Relaxed surfaces of Hg2Ti4C2Si (P63/mmc)

Miller indices refer to the conventional cell with roughly a = 3.1 Å, c = 31.9 Å. A slab's termination, or an adsorbate's site, needn't be the most stable one. Unless it was free, the lattice is the bulk crystal's, which may come from another functional.

A (0001) slab (4 C, 4 Hg, 2 Si and 8 Ti atoms), relaxed in RPBE:
18
Lattice="3.1374 0 0 -1.5687 2.7171 0 0 0 44.2093" pbc="T T F"
Hg 1.569 0.906 7.317
Ti 0 0 9.738
C 0 1.811 10.83
Ti 1.569 0.906 12.017
Si 0 0 14.048
Ti 1.569 0.906 16.079
C 0 1.811 17.26
Ti 0 0 18.36
Hg 1.569 0.906 20.743
Hg 0 1.811 23.467
Ti 0 0 25.849
C 1.569 0.906 26.95
Ti 0 1.811 28.131
Si 0 0 30.162
Ti 0 1.811 32.192
C 1.569 0.906 33.379
Ti 0 0 34.472
Hg 0 1.811 36.892

A (0001) slab with O added as an adsorbate (16 C, 16 Hg, 1 O, 8 Si and 32 Ti atoms), relaxed in RPBE with the first 36 atoms held:
73
Lattice="6.2748 0 0 -3.1374 5.4342 0 0 0 44.2093" pbc="T T F"
Hg 1.569 0.906 6.067
Hg 4.706 0.906 6.067
Hg 0 3.623 6.067
Hg 3.137 3.623 6.067
Ti 0 0 8.488
Ti 3.137 0 8.488
Ti -1.569 2.717 8.488
Ti 1.569 2.717 8.488
C 0 1.811 9.58
C 3.137 1.811 9.58
C -1.569 4.528 9.58
C 1.569 4.528 9.58
Ti 1.569 0.906 10.767
Ti 4.706 0.906 10.767
Ti 0 3.623 10.767
Ti 3.137 3.623 10.767
Si 0 0 12.798
Si 3.137 0 12.798
Si -1.569 2.717 12.798
Si 1.569 2.717 12.798
Ti 1.569 0.906 14.829
Ti 4.706 0.906 14.829
Ti 0 3.623 14.829
Ti 3.137 3.623 14.829
C 0 1.811 16.01
C 3.137 1.811 16.01
C -1.569 4.528 16.01
C 1.569 4.528 16.01
Ti 0 0 17.11
Ti 3.137 0 17.11
Ti -1.569 2.717 17.11
Ti 1.569 2.717 17.11
Hg 1.569 0.906 19.493
Hg 4.706 0.906 19.493
Hg 0 3.623 19.493
Hg 3.137 3.623 19.493
Hg 0.01 1.817 22.211
Hg 3.147 1.817 22.211
Hg -1.559 4.534 22.212
Hg 1.579 4.534 22.211
Ti 0.011 0.006 24.594
Ti 3.147 0.006 24.594
Ti -1.558 2.724 24.594
Ti 1.579 2.723 24.594
C 1.579 0.912 25.696
C 4.717 0.912 25.697
C 0.011 3.629 25.696
C 3.148 3.629 25.696
Ti 0.009 1.817 26.881
Ti 3.149 1.817 26.881
Ti -1.558 4.535 26.876
Ti 1.579 4.536 26.881
Si -1.558 2.738 28.916
Si 1.58 2.723 28.913
Si -3.114 5.433 28.916
Si -0.002 5.433 28.916
Ti 0.021 1.824 30.953
Ti 3.138 1.824 30.953
Ti -1.558 4.535 30.954
Ti 1.58 4.523 30.953
C 4.717 0.912 32.107
C 1.58 0.914 32.152
C 0.013 3.628 32.152
C 3.147 3.628 32.152
Ti -0.005 0.016 33.205
Ti 3.165 0.016 33.205
Ti -1.557 2.705 33.205
Ti 1.58 2.724 33.318
Hg 0.006 1.815 35.634
Hg 3.152 1.816 35.632
Hg -1.557 4.535 35.555
Hg 1.58 4.539 35.632
O 4.715 0.911 37.039

A (0001) slab with O added as an adsorbate (16 C, 16 Hg, 1 O, 8 Si and 32 Ti atoms), relaxed in RPBE with the first 36 atoms held:
73
Lattice="6.2748 0 0 -3.1374 5.4342 0 0 0 44.2093" pbc="T T F"
Hg 1.569 0.906 6.067
Hg 4.706 0.906 6.067
Hg 0 3.623 6.067
Hg 3.137 3.623 6.067
Ti 0 0 8.488
Ti 3.137 0 8.488
Ti -1.569 2.717 8.488
Ti 1.569 2.717 8.488
C 0 1.811 9.58
C 3.137 1.811 9.58
C -1.569 4.528 9.58
C 1.569 4.528 9.58
Ti 1.569 0.906 10.767
Ti 4.706 0.906 10.767
Ti 0 3.623 10.767
Ti 3.137 3.623 10.767
Si 0 0 12.798
Si 3.137 0 12.798
Si -1.569 2.717 12.798
Si 1.569 2.717 12.798
Ti 1.569 0.906 14.829
Ti 4.706 0.906 14.829
Ti 0 3.623 14.829
Ti 3.137 3.623 14.829
C 0 1.811 16.01
C 3.137 1.811 16.01
C -1.569 4.528 16.01
C 1.569 4.528 16.01
Ti 0 0 17.11
Ti 3.137 0 17.11
Ti -1.569 2.717 17.11
Ti 1.569 2.717 17.11
Hg 1.569 0.906 19.493
Hg 4.706 0.906 19.493
Hg 0 3.623 19.493
Hg 3.137 3.623 19.493
Hg 0 1.811 22.197
Hg 3.137 1.811 22.195
Hg -1.569 4.528 22.197
Hg 1.569 4.528 22.197
Ti 0 0 24.575
Ti 3.137 0.001 24.574
Ti 1.569 2.717 24.574
Ti 4.706 2.717 24.574
C 1.569 0.906 25.677
C 4.706 0.906 25.677
C 0 3.623 25.675
C 3.137 3.623 25.677
Ti 0 1.812 26.859
Ti 3.137 1.811 26.861
Ti -1.568 4.528 26.859
Ti 1.568 4.528 26.859
Si 0 0 28.891
Si 3.137 0.001 28.892
Si 1.569 2.717 28.892
Si 4.706 2.717 28.892
Ti 0 1.813 30.927
Ti 3.137 1.811 30.932
Ti -1.568 4.528 30.927
Ti 1.568 4.528 30.927
C 1.571 0.907 32.114
C 4.704 0.907 32.114
C 0 3.623 32.128
C 3.137 3.62 32.114
Ti 0 0 33.166
Ti -1.56 2.722 33.215
Ti 1.56 2.722 33.215
Ti 0 5.424 33.215
Hg 0 1.795 35.591
Hg 3.137 1.811 35.586
Hg -1.583 4.537 35.591
Hg 1.583 4.537 35.591
O 0 0 37.03
